Relaxed structures from a DFT study of an O vacancy near the interface of amorphous SiO2 on amorphous InGaZnO4 (model 2)

They can include metastable forms and reference structures, such as a clean host or a free molecule. Learned potentials proposed many of the starting structures, and made any amorphous part.

A periodic cell (Ga40In40O299Si70Zn40), relaxed in HSE06:
489
Lattice="11 11 0 -11 11 0 0 0 26.7144" pbc="T T T"
In -2.588 16.592 0.015
In 0.027 19.983 0.043
In -2.624 5.65 0.11
O -7.439 9.08 0.06
O 3.455 9.134 0.059
O -4.077 12.355 0.06
O 4.737 14.138 0.062
Zn 9.003 12.084 0.222
O 6.931 12.363 0.184
In -0.012 8.829 0.291
O -3.766 3.87 0.546
O -3.764 14.839 0.452
Zn -0.297 3.457 0.627
Zn 0.24 14.556 0.575
O 6.781 6.805 0.694
O -4.189 6.903 0.687
O -4.271 9.398 0.926
O 6.826 9.376 0.93
Ga 2.414 10.52 0.876
Zn -5.146 11.095 0.854
O -1.266 10.411 1.012
O 9.776 10.491 0.977
Zn 5.861 11.026 0.977
Ga -8.435 10.553 1.054
Zn 2.713 18.573 1.173
Zn 2.73 7.607 1.26
O -1.335 7.675 1.324
O -1.241 13.349 1.29
O -1.13 18.748 1.334
Zn 2.706 13.41 1.642
O -1.51 2.337 1.747
Zn 2.348 2.6 1.714
O 4.018 6.302 1.706
O 4.146 11.055 1.744
O 1.551 11.92 1.66
O 4.02 17.258 1.703
O 1.497 20.205 1.749
O 1.488 9.179 1.841
O -6.764 11.037 1.772
O 0.96 4.083 2.033
O -2.005 16.228 2.016
O -1.943 5.246 2.106
O -9.35 11.881 2.12
In 8.588 9.14 2.244
O 0.893 15.482 2.201
In -2.566 9.242 2.269
Zn -0.383 11.75 2.253
Zn -0.152 17.355 2.276
Zn -0.409 0.717 2.408
Zn -0.27 6.437 2.382
In -2.884 14.264 2.367
In -3.086 3.387 2.618
In 5.817 6.6 2.562
In -5.223 6.667 2.564
O 1.512 6.843 2.938
O -7.452 14.38 2.931
O 1.598 17.937 2.928
O 3.401 14.292 3.124
In 2.897 5.294 3.205
In 2.847 16.285 3.168
O -4.283 13.042 3.318
O 7.526 7.612 3.435
Ga -6.408 10.307 3.448
Ga 4.501 10.3 3.425
O 6.591 13.014 3.41
O -3.517 7.633 3.454
O -2.056 10.846 3.501
O 8.926 10.761 3.52
Ga 1.68 19.655 3.586
O -4.237 5.071 3.65
Ga 1.656 8.597 3.665
O -7.433 8.815 3.735
O 3.536 8.772 3.743
O -4.227 16.056 3.66
Ga -2.48 16.874 3.75
Ga -2.505 5.954 3.83
O -4.614 10.202 3.769
O 6.298 10.199 3.756
In 0.104 3.616 3.857
Zn -6.103 13.456 3.939
In 0.178 14.653 3.923
O 0.246 12.626 4.013
Zn 4.819 13.413 4.103
O 0.175 1.636 4.201
Zn -9.048 11.849 4.243
O -1.828 14.898 4.288
O -0.871 17.529 4.347
O -1.837 4.027 4.4
O 4.454 6.273 4.419
O -0.91 6.663 4.408
Ga 7.369 11.625 4.39
Ga -3.596 11.684 4.397
O 4.455 17.278 4.413
O 3.85 11.626 4.537
O -7.089 11.682 4.476
Zn 1.932 11.886 4.497
O 0.953 10.035 4.631
O 0.949 21.041 4.586
O 1.571 4.658 5.078
Zn -4.121 8.693 5.128
Zn 6.89 8.656 5.075
Zn -0.858 11.126 5.059
Zn 10.102 11.115 5.114
O 1.576 15.708 5.157
Ga -5.231 16.148 5.305
Ga 5.741 16.176 5.337
Ga -7.279 7.734 5.445
Ga 3.733 7.715 5.461
O 1.788 7.79 5.547
O -2.326 12.316 5.642
O 8.618 12.325 5.62
O -6.405 14.663 5.551
O 4.588 14.682 5.647
O 1.797 18.823 5.555
O -5.963 9.02 5.986
O 5.056 8.99 5.986
Ga 2.812 3.631 6.117
In 0.263 6.348 6.121
O -4.351 6.731 6.148
O 6.632 6.719 6.146
O -2.681 9.547 6.105
O 8.286 9.556 6.097
In 0.27 17.38 6.094
O -4.801 11.976 6.231
Ga 2.793 14.683 6.179
O 6.173 11.979 6.262
O -8.643 12.832 6.251
O 2.288 12.89 6.269
In -1.992 3.226 6.394
O -3.941 4.233 6.409
In -2.002 14.238 6.354
O -3.936 15.219 6.407
Ga 1.116 20.504 6.442
Ga 1.103 9.5 6.481
In 4.39 10.991 6.539
In -6.666 11.088 6.495
O -10.99 10.991 6.89
O 0.018 11.013 6.881
O -1.448 16.316 7.047
O 3.952 17.691 7.032
O -1.442 5.315 7.092
O 3.942 6.708 7.05
Ga -3.255 5.792 7.332
O -8.293 9.931 7.258
O 2.71 9.899 7.273
Zn -3.113 11.374 7.264
Zn 7.862 11.383 7.269
Zn -4.827 13.687 7.277
Zn 6.148 13.709 7.28
Ga -3.254 16.793 7.313
Ga 0.896 1.508 7.388
O -0.136 3.022 7.369
Ga 0.861 12.526 7.445
O -0.162 14.034 7.369
O -0.13 19.35 7.426
Zn -5.455 7.746 7.501
Zn 5.563 7.726 7.513
O -0.117 8.345 7.456
Ga -1.947 8.83 7.584
Ga -1.953 19.839 7.565
O 2.837 4.128 7.874
O 2.815 15.144 7.939
O -2.945 13.267 8.124
O 8.047 13.272 8.132
O 1.052 6.097 8.178
O 1.044 17.118 8.166
O -2.774 18.391 8.334
Ga 2.953 5.956 8.368
O -2.776 7.388 8.356
Ga 2.952 16.991 8.382
Zn -0.086 4.532 8.597
O -6.575 11.634 8.581
O 4.412 11.618 8.603
Zn -0.103 15.563 8.564
O -2.62 10.115 8.786
O 8.373 10.118 8.778
Zn -7.67 13.522 8.873
Zn 3.33 13.528 8.904
O -5.588 14.084 9.004
O 5.405 14.081 9.022
O -3.82 5.262 9.076
O -5.581 8.742 9.069
O 5.423 8.754 9.061
O -9.358 12.485 9.073
O 1.643 12.488 9.102
O -3.823 16.273 9.061
Ga 0.647 7.826 9.243
In -7.45 9.723 9.16
In 3.541 9.708 9.19
Ga 0.641 18.832 9.217
O 2.553 18.754 9.541
O 2.551 7.751 9.562
Ga -2.404 2.703 9.813
O 4.148 5.765 9.818
Ga -2.307 6.193 9.837
Ga -2.392 13.701 9.8
O 4.161 16.782 9.825
Ga -2.312 17.202 9.82
Ga -5.356 15.67 9.913
Ga 5.643 15.67 9.93
Zn -1.182 10.579 10.039
Zn 9.819 10.582 10.022
O 0.483 20.581 10.042
O -1.515 4.394 10.135
O 0.489 9.584 10.05
O -1.509 15.401 10.115
O -1.048 1.516 10.18
O -0.694 7.09 10.248
O -1.036 12.515 10.181
O -0.698 18.095 10.232
In -3.969 8.977 10.297
In 7.032 8.992 10.294
In -5.701 12.37 10.392
In 5.291 12.359 10.412
Ga 0.684 1.993 10.53
Ga 0.686 13.002 10.56
O -7.291 13.646 10.849
O 1.04 3.785 10.914
O 3.712 13.641 10.878
O 1.055 14.786 10.937
O -7.54 10.559 11.049
O 3.467 10.557 11.072
O -3.636 13.162 11.097
O 7.353 13.166 11.11
O -3.147 7.146 11.194
Ga 3.666 7.073 11.151
Ga 3.677 18.081 11.152
O -3.15 18.16 11.173
O -4.915 10.654 11.285
O 6.091 10.651 11.305
O -2.296 9.743 11.531
O 8.711 9.758 11.529
Ga 2.744 3.889 11.692
In -9.453 10.103 11.743
Ga 2.756 14.897 11.714
O -5.072 15.763 11.738
In 1.55 10.102 11.755
O 5.923 15.764 11.757
Zn -0.427 4.67 11.931
O -5.731 7.872 11.898
O 5.26 7.865 11.893
Zn -0.419 15.685 11.91
O 0.909 1.095 12.108
O 0.912 12.092 12.13
In -1.364 18.961 12.242
O 2.984 5.664 12.256
In -1.371 7.955 12.264
O 2.672 8.251 12.292
O 2.994 16.674 12.268
O 2.674 19.258 12.28
In -3.392 11.408 12.438
In 7.621 11.416 12.445
In -6.634 9.65 12.743
Zn -4.08 14.4 12.666
Zn 6.906 14.397 12.691
O -0.255 6.312 12.847
In -4.339 6.436 12.789
In 4.367 9.637 12.764
O -0.249 17.321 12.833
In -4.334 17.435 12.766
Zn 1.433 7.043 13.195
Zn 1.438 18.049 13.193
O 0.284 9.06 13.31
O 0.281 20.061 13.304
O 2.613 3.407 13.464
O -4.81 12.839 13.485
O 6.186 12.83 13.505
O 2.636 14.415 13.487
O -2.917 15.725 13.544
O -0.678 3.453 13.641
O -2.94 4.722 13.585
O -0.653 14.447 13.608
O -8.585 10.48 13.798
O 2.425 10.476 13.806
O -2.859 18.593 13.824
In 0.948 2.11 13.888
O -2.862 7.584 13.855
O -2.07 11.623 13.889
O 8.942 11.714 13.885
In 0.973 13.115 13.904
O -5.434 10.486 14.164
O 5.564 10.476 14.189
In 3.458 5.083 14.278
In 3.464 16.101 14.297
O -5.729 6.233 14.445
O 5.277 6.206 14.42
Si 1.121 9.849 14.491
Si 1.111 20.855 14.486
Si -1.843 4.076 14.614
Si -1.821 15.074 14.571
Si -5.393 11.991 14.746
Si 5.605 11.983 14.768
O -10.861 11.062 15.005
O 0.151 11.054 15.014
O 2.167 6.502 15.086
O 2.158 17.514 15.094
Si -1.484 10.927 15.181
Si 9.501 10.981 15.172
O -6.834 12.554 15.236
O 4.165 12.548 15.262
Si -2.855 8.078 15.395
O -1.985 9.422 15.419
O 8.95 9.49 15.356
O -2.676 13.985 15.415
Si -2.838 19.099 15.358
O -2.71 3.019 15.493
O -6.992 8.242 15.646
O 4.029 8.223 15.62
O 1.635 2.435 15.735
Si -5.717 7.25 15.741
Si 5.298 7.221 15.716
O -1.141 15.985 15.748
O -1.151 4.987 15.788
O 6.603 8.123 15.82
O -4.423 8.174 15.82
O 1.435 8.907 15.757
O 1.649 13.456 15.753
O 1.418 19.919 15.76
O -4.404 12.128 16.035
Si 2.522 7.764 16.055
O 6.59 12.122 16.061
Si -7.843 13.407 16.14
Si 2.502 18.776 16.07
O 3.838 3.992 16.174
Si 3.174 13.429 16.158
O 3.881 15.003 16.182
O -2.238 7.148 16.542
O -1.829 11.744 16.521
O 9.171 11.776 16.531
Si -3.017 12.83 16.482
Si 7.959 12.839 16.537
O -2.111 18.217 16.477
O -5.925 6.237 16.989
O 5.084 6.211 16.96
Si -1.617 5.788 17.117
Si -1.608 16.812 17.06
Si 4.642 4.737 17.43
Si 4.643 15.758 17.463
O 2.55 7.51 17.633
O 2.524 18.513 17.648
O -7.827 12.94 17.674
O 3.185 13 17.703
O -5.094 14.862 17.813
O 5.921 14.927 17.894
O -2.798 16.063 17.855
O -2.706 4.992 18.007
O -3.035 13.416 17.983
O 7.906 13.379 18.059
O -0.437 6.181 18.151
O -0.466 17.12 18.161
O 0.808 11.75 18.345
O 0.736 0.807 18.385
Si -3.617 14.826 18.475
Si -3.621 3.803 18.59
O 3.676 4.839 18.689
O 3.621 15.82 18.685
Si -8.98 12.765 18.785
Si 2.027 12.769 18.794
O -1.106 9.745 19.132
Si 2.568 7.927 19.193
Si 2.535 18.897 19.218
O -1.168 20.783 19.201
O 1.435 3.194 19.262
O 1.348 14.135 19.321
O 2.959 9.467 19.447
O -8.029 9.423 19.493
Si -0.143 11.037 19.458
Si 10.821 11.058 19.508
Si -0.14 6.558 19.703
Si -0.181 17.524 19.71
O 1.123 7.549 19.773
O 1.076 18.525 19.768
O 3.638 7.068 20.021
O -8.13 12.047 19.964
O 2.887 12.074 19.979
O -1.133 12.151 20.119
O -3.653 14.884 20.079
O 3.568 18.007 20.058
O -3.703 3.85 20.201
Si 3.833 5.485 20.172
Si 3.747 16.421 20.193
O -1.105 1.139 20.301
O -1.316 7.445 20.404
O -1.354 18.425 20.39
O 0.16 5.166 20.494
Si -1.758 9.003 20.462
Si -8.498 10.583 20.53
Si 2.516 10.604 20.521
O 0.101 16.137 20.517
Si -1.737 19.993 20.546
O -10.092 10.494 20.573
O 0.912 10.534 20.596
Si 1.295 4.011 20.652
O -3.37 9.017 20.738
Si 1.201 14.951 20.713
O 5.306 5.348 20.75
O 5.212 16.261 20.777
O 7.673 9.064 20.906
O 2.69 4.753 21.042
O 2.617 15.672 21.064
Si -4.462 15.503 21.339
Si 6.443 15.481 21.438
O -3.432 11.548 21.494
Si -1.818 11.678 21.51
O -1.339 10.081 21.665
Si 9.383 11.591 21.745
O 0.997 2.89 21.773
O 9.793 9.978 21.779
Si -3.909 10.034 21.91
O 7.767 11.545 21.871
O 0.876 13.866 21.874
O -5.495 9.886 22.015
O -7.951 10.476 22.023
O 3.15 10.452 21.971
O 5.644 9.926 22.25
Si 7.239 10.018 22.175
O -5.126 14.335 22.216
O -3.504 16.456 22.184
O -3.68 5.532 22.274
O 5.792 14.341 22.37
O -1.349 12.696 22.664
O -0.962 1.516 22.885
Si -6.62 10.646 22.897
Si 4.392 10.631 22.965
O -6.116 12.148 23.146
Si 0.159 13.132 23.127
Si 0.443 2.28 23.15
O -2.208 7.537 23.313
O 4.804 12.138 23.328
O -2.108 18.399 23.335
O -1.391 5.119 23.408
O -3.355 9.831 23.439
O -1.224 16.002 23.391
Si -2.749 6 23.509
Si -5.704 13.646 23.53
Si -2.605 16.858 23.466
O 7.829 9.691 23.655
O 0.735 11.732 23.741
Si 5.206 13.651 23.692
O -9.632 12.253 24.003
O -7.069 14.334 24.128
O 0.392 3.498 24.188
Si -2.295 8.881 24.194
O 0.923 6.02 24.326
O 3.947 9.905 24.325
O -6.897 10.032 24.349
O 3.859 14.304 24.339
O 1.159 16.689 24.284
O 0.241 14.163 24.358
Si -2.12 19.658 24.352
Si -0.254 4.917 24.508
O -0.839 9.559 24.518
Si -0.131 15.732 24.528
O 3.127 18.582 24.566
O -4.569 13.773 24.679
O 3.189 7.366 24.789
O 6.385 13.783 24.812
O -3.347 16.58 24.84
O -0.703 20.188 24.838
O -3.416 5.815 24.934
Si -0.051 10.99 24.996
Si -6.962 8.722 25.282
Si 3.999 8.664 25.33
Si 2.194 17.45 25.276
Si 2.074 6.361 25.405
O -5.421 8.225 25.419
O 5.551 8.27 25.518
Si 1.198 1.284 25.628
Si 3.471 3.507 25.665
O 8.159 8.164 25.743
O -2.84 8.496 25.68
O 3.246 16.334 25.839
O 2.808 4.965 25.875
Si 3.462 14.732 25.864
O 1.103 10.317 25.987
O -0.79 4.881 26.054
O -0.662 15.851 26.065
O -0.228 1.815 26.173
O 2.348 2.405 26.216
O -9.431 10.836 26.214
Si -4.649 13.8 26.303
Si 6.321 13.824 26.432
Si -4.233 8.244 26.487
Si 6.771 8.171 26.544
Zn -1.646 12.016 26.512
O 1.378 18.174 26.472
O 1.341 7.095 26.646
O -6.245 14.14 26.605
O 2.169 14.086 26.588
